Relaxed surfaces of WLiCsO4 (F-43m)

Miller indices refer to the conventional cell with roughly a = 8.4 Å. A slab's termination, or an adsorbate's site, needn't be the most stable one. Unless it was free, the lattice is the bulk crystal's, which may come from another functional.

A (110) slab (4 Cs, 4 Li, 16 O and 4 W atoms), relaxed in r2SCAN+rVV10 with the first 12 atoms held:
28
Lattice="5.9939 0 0 0 8.4767 0 0 0 28.2888" pbc="T T F"
Cs 2.997 0 12.646
W 2.997 4.238 12.646
O 1.538 5.27 12.646
O 4.456 5.27 12.646
Li 0 6.358 12.646
O 2.997 3.207 14.105
O 0 7.445 14.184
W 0 0 15.643
O 1.459 1.032 15.643
O 4.535 1.032 15.643
Li 2.997 2.119 15.643
Cs 0 4.238 15.643
O 0 7.173 8.59
O 1.44 1.044 9.661
O 4.554 1.044 9.661
Li 2.997 1.91 9.824
W 0 8.471 9.772
Cs 0 4.396 9.901
O 2.997 3.266 11.151
O 0 7.682 11.37
O 2.997 3.444 16.918
O 0 7.504 17.138
Cs 2.997 0.157 18.388
W 2.997 4.233 18.517
Li 0 6.149 18.465
O 1.557 5.282 18.628
O 4.437 5.282 18.628
O 2.997 2.935 19.699

A (100) slab (8 Cs, 8 Li, 32 O and 8 W atoms), relaxed in r2SCAN+rVV10 with the first 30 atoms held:
56
Lattice="8.4767 0 0 0 8.4767 0 0 0 33.3334" pbc="T T F"
Li 2.119 2.119 12.428
Li 6.358 6.358 12.428
O 3.207 1.032 13.516
O 1.032 3.207 13.516
O 7.445 5.27 13.516
O 5.27 7.445 13.516
Cs 0 0 14.548
W 4.238 0 14.548
W 0 4.238 14.548
Cs 4.238 4.238 14.548
O 5.27 1.032 15.579
O 7.445 3.207 15.579
O 1.032 5.27 15.579
O 3.207 7.445 15.579
Li 6.358 2.119 16.667
Li 2.119 6.358 16.667
O 7.445 1.032 17.754
O 5.27 3.207 17.754
O 3.207 5.27 17.754
O 1.032 7.445 17.754
W 0 0 18.786
Cs 4.238 0 18.786
Cs 0 4.238 18.786
W 4.238 4.238 18.786
O 1.032 1.032 19.818
O 3.207 3.207 19.818
O 5.27 5.27 19.818
O 7.445 7.445 19.818
Li 2.119 2.119 20.905
Li 6.358 6.358 20.905
Li 6.358 2.119 8.44
O 7.495 0.982 9.131
O 5.22 3.257 9.131
O 3.178 5.299 9.58
O 1.061 7.416 9.58
W 8.424 0.052 10.354
W 4.291 4.186 10.354
Cs 0.334 4.573 10.588
Cs 3.904 8.142 10.588
O 0.914 1.136 11.383
O 3.325 3.102 11.383
O 5.374 5.152 11.383
O 7.341 7.563 11.383
O 3.102 0.914 21.95
O 1.136 3.325 21.95
O 7.563 5.374 21.95
O 5.152 7.341 21.95
Cs 8.142 0.334 22.745
Cs 4.573 3.904 22.745
W 0.052 4.291 22.98
W 4.186 8.424 22.98
O 5.299 1.061 23.753
O 7.416 3.178 23.753
O 0.982 5.22 24.202
O 3.257 7.495 24.202
Li 2.119 6.358 24.893

A (110) slab (6 Cs, 6 Li, 24 O and 6 W atoms), relaxed in r2SCAN+rVV10 with the first 16 atoms held:
42
Lattice="5.9939 0 0 0 8.4767 0 0 0 34.2828" pbc="T T F"
O 2.997 3.207 14.105
O 0 7.445 14.184
W 0 0 15.643
O 1.459 1.032 15.643
O 4.535 1.032 15.643
Li 2.997 2.119 15.643
Cs 0 4.238 15.643
O 0 7.445 17.102
O 2.997 3.207 17.181
Cs 2.997 0 18.64
W 2.997 4.238 18.64
O 1.538 5.27 18.64
O 4.456 5.27 18.64
Li 0 6.358 18.64
O 2.997 3.207 20.099
O 0 7.445 20.178
O 0 7.152 8.612
O 1.438 1.026 9.678
O 4.556 1.026 9.678
W 0 8.452 9.792
Li 2.997 1.887 9.854
Cs 0 4.382 9.91
O 2.997 3.265 11.158
O 0 7.667 11.392
W 2.997 4.234 12.656
O 1.545 5.257 12.667
O 4.449 5.257 12.667
Li 0 6.37 12.697
Cs 2.997 8.407 12.7
O 1.452 1.018 21.616
O 4.542 1.018 21.616
Li 2.997 2.131 21.585
Cs 0 4.169 21.583
W 0 8.472 21.627
O 2.997 3.429 22.89
O 0 7.503 23.125
Cs 2.997 0.144 24.372
Li 0 6.125 24.429
W 2.997 4.214 24.49
O 1.559 5.264 24.604
O 4.435 5.264 24.604
O 2.997 2.914 25.671
